Relaxed surfaces of La3In2Ga3O12 (Ia-3d)

Miller indices refer to the conventional cell with roughly a = 12.9 Å. A slab's termination, or an adsorbate's site, needn't be the most stable one. Unless it was free, the lattice is the bulk crystal's, which may come from another functional.

A (100) slab (24 Ga, 16 In, 24 La and 96 O atoms), relaxed in r2SCAN with the first 60 atoms held:
160
Lattice="12.9645 0 0 0 12.9645 0 0 0 28.6045" pbc="T T F"
O 0.715 2.012 12.268
O 12.25 4.47 12.268
O 5.768 8.494 12.268
O 7.197 10.952 12.268
In 0 0 12.682
In 6.482 0 12.682
La 3.241 1.621 12.682
Ga 9.723 1.621 12.682
Ga 3.241 4.862 12.682
La 9.723 4.862 12.682
In 0 6.482 12.682
In 6.482 6.482 12.682
La 3.241 8.103 12.682
Ga 9.723 8.103 12.682
Ga 3.241 11.344 12.682
La 9.723 11.344 12.682
O 5.768 2.012 13.095
O 7.197 4.47 13.095
O 0.715 8.494 13.095
O 12.25 10.952 13.095
O 8.494 0.413 13.396
O 4.47 6.069 13.396
O 10.952 6.896 13.396
O 2.012 12.551 13.396
O 10.438 2.828 13.911
O 2.526 3.655 13.911
O 9.009 9.31 13.911
O 3.956 10.137 13.911
La 0 3.241 14.302
Ga 6.482 3.241 14.302
Ga 0 9.723 14.302
La 6.482 9.723 14.302
O 12.551 0.715 14.694
O 0.413 5.768 14.694
O 6.896 7.197 14.694
O 6.069 12.25 14.694
O 3.655 1.229 15.208
O 9.31 5.253 15.208
O 2.828 7.711 15.208
O 10.137 11.735 15.208
O 7.711 2.526 15.509
O 5.253 3.956 15.509
O 11.735 9.009 15.509
O 1.229 10.438 15.509
La 1.621 0 15.923
Ga 4.862 0 15.923
La 8.103 0 15.923
Ga 11.344 0 15.923
In 3.241 3.241 15.923
In 9.723 3.241 15.923
Ga 1.621 6.482 15.923
La 4.862 6.482 15.923
Ga 8.103 6.482 15.923
La 11.344 6.482 15.923
In 3.241 9.723 15.923
In 9.723 9.723 15.923
O 1.229 2.526 16.336
O 11.735 3.956 16.336
O 5.253 9.009 16.336
O 7.711 10.438 16.336
La 0 3.241 7.981
La 6.482 9.723 7.981
O 0.482 0.999 8.27
O 12.483 5.484 8.27
O 6 7.481 8.27
O 6.964 11.966 8.27
O 9.371 1.18 8.812
O 3.594 5.302 8.812
O 10.076 7.662 8.812
O 2.889 11.785 8.812
O 5.105 2.328 9.152
O 7.859 4.154 9.152
O 1.377 8.81 9.152
O 11.588 10.636 9.152
Ga 1.63 0.072 9.423
Ga 11.335 6.41 9.423
Ga 4.852 6.554 9.423
Ga 8.112 12.893 9.423
La 4.897 0.039 9.457
La 8.067 6.443 9.457
La 1.585 6.521 9.457
La 11.379 12.926 9.457
In 9.598 3.153 9.573
In 3.366 3.33 9.573
In 9.848 9.635 9.573
In 3.116 9.812 9.573
O 11.694 2.674 9.786
O 1.271 3.808 9.786
O 7.753 9.156 9.786
O 5.211 10.29 9.786
O 2.811 1.283 10.181
O 10.154 5.2 10.181
O 3.671 7.765 10.181
O 9.293 11.682 10.181
O 6.916 0.673 10.653
O 6.048 5.809 10.653
O 12.531 7.156 10.653
O 0.434 12.291 10.653
La 6.482 3.241 10.879
La 0 9.723 10.879
Ga 0 3.241 11.086
Ga 6.482 9.723 11.086
O 8.958 2.809 11.526
O 4.006 3.673 11.526
O 10.488 9.291 11.526
O 2.476 10.156 11.526
O 10.963 0.45 11.916
O 2.001 6.033 11.916
O 8.484 6.932 11.916
O 4.481 12.515 11.916
O 10.069 1.192 16.665
O 2.896 5.29 16.665
O 9.378 7.674 16.665
O 3.587 11.773 16.665
O 6.116 0.621 17.126
O 6.849 5.861 17.126
O 0.366 7.103 17.126
O 12.598 12.343 17.126
La 6.482 3.241 17.465
La 0 9.723 17.465
Ga 0 3.241 17.606
Ga 6.482 9.723 17.606
O 3.986 2.795 17.948
O 8.979 3.687 17.948
O 2.496 9.277 17.948
O 10.468 10.169 17.948
O 12.067 2.094 18.698
O 0.897 4.388 18.698
O 7.38 8.577 18.698
O 5.585 10.87 18.698
O 2.156 0.617 19.03
O 10.808 5.865 19.03
O 4.326 7.1 19.03
O 8.638 12.347 19.03
In 0.026 0.267 19.092
In 12.938 6.215 19.092
In 6.456 6.749 19.092
In 6.509 12.697 19.092
La 9.66 1.66 19.269
La 3.304 4.822 19.269
La 9.786 8.143 19.269
La 3.178 11.304 19.269
Ga 3.799 1.611 19.427
O 7.043 1.776 19.389
O 5.922 4.706 19.389
Ga 9.165 4.871 19.427
Ga 2.683 8.094 19.427
O 12.404 8.258 19.389
O 0.56 11.188 19.389
Ga 10.281 11.353 19.427
O 4.628 0.069 19.934
O 8.337 6.414 19.934
O 1.855 6.551 19.934
O 11.11 12.896 19.934
Ga 6.482 3.241 20.424
Ga 0 9.723 20.424
O 4.552 2.896 20.628
O 8.413 3.586 20.628
O 1.931 9.379 20.628
O 11.034 10.068 20.628

A (110) slab (24 Ga, 16 In, 24 La and 96 O atoms), relaxed in r2SCAN:
160
Lattice="11.2276 0 0 -3.7425 10.5855 0 0 0 33.9745" pbc="T T F"
O 6.976 9.915 7.73
In 5.753 8.329 8.051
O 4.742 6.627 8.441
O 8.052 4.728 8.52
O 4.376 10.052 8.453
O 1.184 10.313 8.552
Ga 9.754 0.427 8.822
O 3.538 2.549 8.77
O 9.756 2.205 9.002
La -1.105 4.592 8.969
La 3.009 5.053 9.049
O -1.575 9.061 9.006
Ga 6.566 0.238 9.131
In 0.399 8.627 9.283
O 0.77 6.598 9.448
La 2.239 0.896 9.566
O 6.53 2.06 9.616
O 1.219 3.747 9.615
O 6.771 7.889 9.895
La 6.692 5.459 10.036
Ga 4.814 2.465 10.099
Ga -2.646 8.153 10.235
O 4.61 4.258 10.598
O -2.198 6.369 10.582
O 6.079 10.571 10.72
O 3.216 10.301 10.877
O 2.928 6.527 11.125
La 8.504 1.991 11.195
O 4.071 1.234 11.316
O -1.009 3.8 11.31
Ga 1.136 6.865 11.338
La 4.673 8.525 11.271
Ga 0.783 3.392 11.358
O 0.731 8.709 11.435
O 1.153 1.584 11.571
O -2.296 9.301 11.626
O 7.505 4.078 12.139
O 5.584 6.466 12.271
In 1.796 10.487 12.361
In 7.437 10.552 12.42
In 3.889 5.184 12.474
In 9.285 5.312 12.455
O 1.958 4.077 12.625
O 0.019 6.315 12.679
O 6.912 1.458 13.142
O 6.092 9.038 13.212
O 9.862 1.437 13.316
O 3.167 9.018 13.327
La 2.751 1.887 13.496
Ga 6.564 3.239 13.521
La -0.922 8.557 13.468
O 4.726 3.575 13.56
O 8.368 6.886 13.575
Ga 6.541 7.275 13.616
O -2.416 10.493 14.132
O 0.515 10.567 14.064
O -1.387 4.392 14.356
O 3.249 6.074 14.358
Ga 10.265 2.611 14.703
La 0.941 5.223 14.749
Ga 2.813 7.854 14.722
La 4.618 10.551 14.65
O 0.863 2.778 15.057
O 0.997 7.673 15.077
O 6.978 3.831 15.246
O 6.117 6.647 15.313
Ga 4.665 0.592 15.802
O 3.65 2.15 15.813
O -1.793 8.296 15.825
Ga -2.808 9.86 15.829
La 4.68 4.548 15.864
La 8.421 5.91 15.876
O 9.281 1.812 16.062
O 3.796 8.664 16.087
O 6.477 0.827 16.16
O 6.595 9.645 16.176
O 2.392 4.676 16.812
O -0.514 5.771 16.782
In 1.864 2.577 16.989
In 7.477 2.601 16.969
In -0.007 7.87 16.985
In 5.606 7.893 17.006
O 1.357 0.478 17.192
O 0.521 9.969 17.163
O 8.467 4.352 17.798
O 4.606 6.119 17.815
O 5.667 3.371 17.888
O 7.41 7.104 17.912
La 10.292 0.618 18.099
Ga -0.937 4.567 18.146
La 2.809 9.841 18.111
O 0.078 3.003 18.15
Ga 2.794 5.884 18.172
O 1.778 7.443 18.161
O 7.989 1.355 18.662
O 5.107 9.124 18.728
O 2.868 2.38 18.897
O -1.008 8.071 18.918
La -0.93 10.515 19.226
Ga 4.684 2.562 19.252
La 6.489 5.258 19.324
Ga 8.394 7.904 19.272
O 5.12 0.781 19.617
O -3.259 9.685 19.619
O -0.545 5.2 19.843
O 2.386 5.274 19.91
O 10.239 1.593 20.4
Ga 8.412 1.982 20.359
O 2.855 8.868 20.414
La 0.95 3.264 20.506
La 0.879 7.18 20.479
Ga 4.693 8.531 20.454
O 5.038 3.725 20.648
O 7.991 6.73 20.658
O 7.963 3.745 20.763
O 5.041 6.751 20.833
O 1.891 1.022 21.295
O 0.087 9.37 21.35
In 11.157 0.019 21.519
In 2.018 10.476 21.501
In 3.667 5.195 21.614
In 9.308 5.259 21.555
O 7.456 1.174 21.704
O 5.634 9.371 21.835
O -0.425 4.009 22.349
O -0.719 6.876 22.403
O 2.602 3.416 22.54
Ga 3.007 1.572 22.637
Ga -1.089 8.685 22.616
La 6.544 3.232 22.703
O 2.2 6.526 22.658
O -2.881 9.093 22.665
O 4.799 1.235 22.849
La 6.633 7.284 22.78
O 5.087 5.009 23.098
O 7.951 5.278 23.255
O -0.327 1.076 23.393
O 2.739 9.551 23.376
Ga -0.775 2.86 23.74
La 8.563 0.166 23.939
Ga 2.943 7.758 23.875
O 8.642 2.596 24.079
La 0.367 6.189 24.409
O 4.658 7.353 24.358
O -0.653 9.039 24.36
O 2.642 1.305 24.527
In 2.27 3.334 24.692
Ga 4.695 5.531 24.843
La 1.138 10.346 24.926
O 0.296 3.768 24.969
O 7.885 7.497 24.972
La -2.977 9.884 25.006
Ga 7.882 5.72 25.153
O 1.667 7.842 25.205
O 3.056 5.02 25.423
O 6.613 1.334 25.534
O 6.247 4.759 25.521
O 6.18 10.02 25.454
In 7.624 3.037 25.924
O 8.847 4.623 26.244

A (100) slab (24 Ga, 16 In, 24 La and 96 O atoms), relaxed in r2SCAN with the first 64 atoms held:
160
Lattice="12.9645 0 0 0 12.9645 0 0 0 28.213" pbc="T T F"
O 3.655 1.229 11.967
O 9.31 5.253 11.967
O 2.828 7.711 11.967
O 10.137 11.735 11.967
O 7.711 2.526 12.268
O 5.253 3.956 12.268
O 11.735 9.009 12.268
O 1.229 10.438 12.268
La 1.621 0 12.682
Ga 4.862 0 12.682
La 8.103 0 12.682
Ga 11.344 0 12.682
In 3.241 3.241 12.682
In 9.723 3.241 12.682
Ga 1.621 6.482 12.682
La 4.862 6.482 12.682
Ga 8.103 6.482 12.682
La 11.344 6.482 12.682
In 3.241 9.723 12.682
In 9.723 9.723 12.682
O 1.229 2.526 13.095
O 11.735 3.956 13.095
O 5.253 9.009 13.095
O 7.711 10.438 13.095
O 10.137 1.229 13.396
O 2.828 5.253 13.396
O 9.31 7.711 13.396
O 3.655 11.735 13.396
O 6.069 0.715 13.911
O 6.896 5.768 13.911
O 0.413 7.197 13.911
O 12.551 12.25 13.911
Ga 0 3.241 14.302
La 6.482 3.241 14.302
La 0 9.723 14.302
Ga 6.482 9.723 14.302
O 3.956 2.828 14.694
O 9.009 3.655 14.694
O 2.526 9.31 14.694
O 10.438 10.137 14.694
O 2.012 0.413 15.208
O 10.952 6.069 15.208
O 4.47 6.896 15.208
O 8.494 12.551 15.208
O 12.25 2.012 15.509
O 0.715 4.47 15.509
O 7.197 8.494 15.509
O 5.768 10.952 15.509
In 0 0 15.923
In 6.482 0 15.923
Ga 3.241 1.621 15.923
La 9.723 1.621 15.923
La 3.241 4.862 15.923
Ga 9.723 4.862 15.923
In 0 6.482 15.923
In 6.482 6.482 15.923
Ga 3.241 8.103 15.923
La 9.723 8.103 15.923
La 3.241 11.344 15.923
Ga 9.723 11.344 15.923
O 7.197 2.012 16.336
O 5.768 4.47 16.336
O 12.25 8.494 16.336
O 0.715 10.952 16.336
Ga 0 3.241 7.625
Ga 6.482 9.723 7.625
La 6.482 3.241 7.98
La 0 9.723 7.98
O 8.735 2.781 8.258
O 4.229 3.701 8.258
O 10.711 9.264 8.258
O 2.253 10.183 8.258
O 10.909 0.347 8.767
O 2.055 6.135 8.767
O 8.537 6.829 8.767
O 4.427 12.618 8.767
O 0.776 2.007 8.988
O 12.188 4.476 8.988
O 5.706 8.489 8.988
O 7.258 10.958 8.988
Ga 9.644 1.594 9.379
Ga 3.321 4.888 9.379
Ga 9.803 8.076 9.379
Ga 3.162 11.371 9.379
In 12.863 0.163 9.536
La 3.268 1.68 9.51
La 9.697 4.802 9.51
In 0.101 6.319 9.536
In 6.584 6.645 9.536
La 3.215 8.162 9.51
La 9.75 11.284 9.51
In 6.381 12.801 9.536
O 5.904 1.962 9.778
O 7.06 4.52 9.778
O 0.578 8.444 9.778
O 12.386 11.002 9.778
O 8.421 0.337 10.021
O 4.543 6.145 10.021
O 11.025 6.819 10.021
O 1.939 12.628 10.021
O 10.39 2.793 10.61
O 2.575 3.689 10.61
O 9.057 9.275 10.61
O 3.907 10.171 10.61
La 0 3.241 11.111
Ga 6.482 3.241 11.108
Ga 0 9.723 11.108
La 6.482 9.723 11.111
O 12.522 0.781 11.475
O 0.442 5.701 11.475
O 6.924 7.264 11.475
O 6.04 12.183 11.475
O 4.466 0.4 16.564
O 8.498 6.082 16.564
O 2.016 6.882 16.564
O 10.948 12.565 16.564
O 2.51 2.838 17.058
O 10.454 3.644 17.058
O 3.972 9.32 17.058
O 8.992 10.126 17.058
Ga 6.482 3.241 17.616
Ga 0 9.723 17.616
La 0 3.241 17.775
La 6.482 9.723 17.775
O 0.417 0.738 17.866
O 12.548 5.744 17.866
O 6.065 7.221 17.866
O 6.899 12.226 17.866
O 9.241 1.221 18.411
O 3.724 5.261 18.411
O 10.206 7.703 18.411
O 2.758 11.743 18.411
O 5.198 2.482 18.651
O 7.766 4 18.651
O 1.284 8.964 18.651
O 11.681 10.483 18.651
In 3.295 3.224 19.028
In 9.67 3.258 19.028
In 3.187 9.707 19.028
In 9.777 9.74 19.028
Ga 1.629 0.08 19.138
Ga 11.335 6.402 19.138
Ga 4.853 6.562 19.138
Ga 8.112 12.885 19.138
La 4.932 0.071 19.267
La 8.033 6.411 19.267
La 1.55 6.553 19.267
La 11.414 12.893 19.267
O 11.488 2.341 19.41
O 1.477 4.141 19.41
O 7.959 8.824 19.41
O 5.005 10.623 19.41
O 2.907 1.271 19.722
O 10.057 5.211 19.722
O 3.575 7.753 19.722
O 9.389 11.693 19.722
O 6.887 0.446 20.365
O 6.078 6.036 20.365
O 12.56 6.928 20.365
O 0.405 12.519 20.365

A (211) slab (24 Ga, 16 In, 24 La and 96 O atoms), relaxed in r2SCAN with the first 66 atoms held:
160
Lattice="11.2276 0 0 0 18.3345 0 0 0 26.7595" pbc="T T F"
O 9.892 3.666 11.255
O 6.949 3.786 11.325
O 1.336 5.381 11.325
O 4.278 5.501 11.255
O 4.626 12.621 11.378
O 10.24 14.881 11.378
O 9.298 0.917 11.676
O 3.684 8.25 11.676
La 2.807 3.438 11.79
La 8.421 5.73 11.79
Ga 2.807 12.605 11.79
Ga 8.421 14.897 11.79
O 3.684 1.13 12.044
O 9.298 8.037 12.044
O 8.473 11.095 12.259
O 2.859 16.406 12.259
In 1.871 0 12.451
In 7.485 0 12.451
Ga 10.292 2.292 12.451
Ga 4.678 6.875 12.451
In 1.871 9.167 12.451
In 7.485 9.167 12.451
Ga 10.292 11.459 12.451
Ga 4.678 16.043 12.451
O 0.884 1.928 12.643
O 6.497 7.239 12.643
O 5.672 10.298 12.858
O 0.058 17.204 12.858
Ga 6.549 3.438 13.113
Ga 0.936 5.73 13.113
La 6.549 12.605 13.113
La 0.936 14.897 13.113
O 0.058 10.085 13.227
O 5.672 17.417 13.227
O 4.73 3.453 13.524
O 10.344 5.714 13.524
O 10.692 12.834 13.647
O 2.407 12.953 13.578
O 8.021 14.549 13.578
O 5.078 14.668 13.647
O 6.975 1.715 13.687
O 1.361 7.452 13.687
O 1.93 4.371 13.915
O 7.543 4.797 13.915
O 9.867 2.656 14.23
O 4.253 6.512 14.23
O 2.859 9.965 14.217
O 8.473 17.537 14.217
La 4.678 1.146 14.436
La 10.292 8.021 14.436
Ga 4.678 10.313 14.436
Ga 10.292 17.189 14.436
O 2.382 0.213 14.554
O 7.995 8.954 14.554
O 5.078 12.036 15.028
O 10.692 15.466 15.028
La 0.936 2.292 15.097
In 3.743 4.584 15.097
In 9.356 4.584 15.097
La 6.549 6.875 15.097
La 0.936 11.459 15.097
In 3.743 13.751 15.097
In 9.356 13.751 15.097
La 6.549 16.043 15.097
O 8.021 12.036 15.167
O 2.407 15.466 15.167
O 1.04 12.703 8.261
Ga 2.833 12.723 8.336
O 6.654 14.799 8.261
Ga 8.447 14.779 8.336
O 3.192 10.98 8.558
O 9.441 13.348 8.577
O 3.827 14.154 8.577
O 8.806 16.522 8.558
O 10.226 1.318 9.019
O 4.612 7.849 9.019
O 6.216 11.699 9.249
O 0.602 15.803 9.249
O 9.943 9.509 9.321
La 0.854 10.581 9.331
La 6.467 16.921 9.331
O 4.329 17.993 9.321
Ga 0.692 1.521 9.552
O 1.355 3.181 9.59
O 6.969 5.987 9.59
Ga 6.306 7.647 9.552
La 8.402 11.405 9.749
In 5.613 13.658 9.74
In -0.001 13.844 9.74
La 2.788 16.097 9.749
O 4.384 2.827 9.89
In 5.564 4.487 9.945
In 11.178 4.68 9.945
O 9.998 6.34 9.89
La 8.362 2.204 9.978
La 2.749 6.963 9.978
O 1.346 0.037 10.3
O 6.96 9.13 10.3
La 4.699 10.356 10.333
La 10.312 17.146 10.333
Ga 4.66 1.057 10.44
Ga 10.274 8.11 10.44
O 6.577 0.811 10.549
O 0.963 8.356 10.549
O 10.731 11.909 10.698
O 5.117 15.593 10.698
O 7.473 13.579 10.934
O 1.859 13.923 10.934
O 2.352 10.868 11.24
O 7.966 16.634 11.24
O 10.773 0.207 15.548
O 5.159 8.96 15.548
Ga 8.39 10.307 15.788
Ga 2.777 17.195 15.788
La 8.508 1.216 15.901
O 3.282 2.601 15.864
O 8.896 6.566 15.864
La 2.895 7.951 15.901
O 10.239 10.008 15.953
O 4.625 17.494 15.953
O 11.159 4.295 16.207
O 5.545 4.873 16.207
O 10.918 13.076 16.369
O 5.304 14.426 16.369
O 6.162 1.764 16.475
O 0.548 7.403 16.475
O 8.346 3.464 16.576
O 2.732 5.704 16.576
O 2.519 12.778 16.677
O 8.133 14.724 16.677
La 6.432 12.635 17.042
La 0.818 14.867 17.042
Ga 6.561 3.553 17.089
Ga 0.947 5.615 17.089
O 1.677 10.085 17.236
O 7.287 10.421 17.247
O 1.674 17.08 17.247
O 7.291 17.417 17.236
O 1.161 1.861 17.548
O 6.774 7.306 17.548
Ga 3.029 11.265 17.542
Ga 8.642 16.237 17.542
In 0.088 0.059 17.643
In 5.48 0.168 17.637
In 11.094 8.999 17.637
In 5.702 9.109 17.643
Ga 2.967 2.259 17.787
Ga 8.58 6.908 17.787
O 9.639 1.229 17.935
O 4.025 7.938 17.935
O 4.694 11.084 18.069
O 10.308 16.418 18.069
O 3.834 0.79 18.498
La 10.178 3.627 18.496
La 4.564 5.541 18.496
O 9.447 8.377 18.498
O 3.292 3.775 18.672
O 8.906 5.392 18.672
O 6.201 3.974 18.783
O 0.587 5.194 18.783
